Relaxed crystal structures

KNdS2 (R-3m), relaxed in HSEsol:
{"group": "R-3m", "cell": {"a": 4.144, "c": 21.826}, "sites": [["K", "3a", 0, 0, 0], ["Nd", "3b", 0, 0, 0.5], ["S", "6c", 0, 0, 0.2364]]}

K2Hg6S7 (P-421m), relaxed in HSEsol:
{"group": "P-42_1m", "cell": {"a": 14.079, "c": 4.121}, "sites": [["K", "4e", 0.3369, 0.1631, 0.2205], ["Hg", "8f", 0.0808, 0.154, -0.0392], ["Hg", "4e", 0.0958, 0.4042, 0.3415], ["S", "8f", 0.1955, 0.0528, 0.7163], ["S", "4e", 0.1787, 0.3213, -0.0588], ["S", "2c", 0, 0.5, 0.6762]]}

K2Hg6S7 (P-421m), relaxed in HSEsol:
{"group": "P-42_1m", "cell": {"a": 13.767, "c": 4.072}, "sites": [["K", "4e", 0.3286, 0.1714, 0.2605], ["Hg", "8f", 0.0681, 0.16, 0.7441], ["Hg", "4e", 0.0977, 0.4023, 0.2356], ["S", "8f", 0.1962, 0.0346, 0.7501], ["S", "4e", 0.1841, 0.3159, 0.8345], ["S", "2c", 0, 0.5, 0.576]]}

KAu3S2 (P63/mmc), relaxed in HSEsol:
{"group": "P6_3/mmc", "cell": {"a": 5.933, "c": 12.871}, "sites": [["K", "2b", 0, 0, 0.25], ["Au", "6g", 0.5, 0, 0], ["S", "4f", "1/3", "2/3", 0.1218]]}
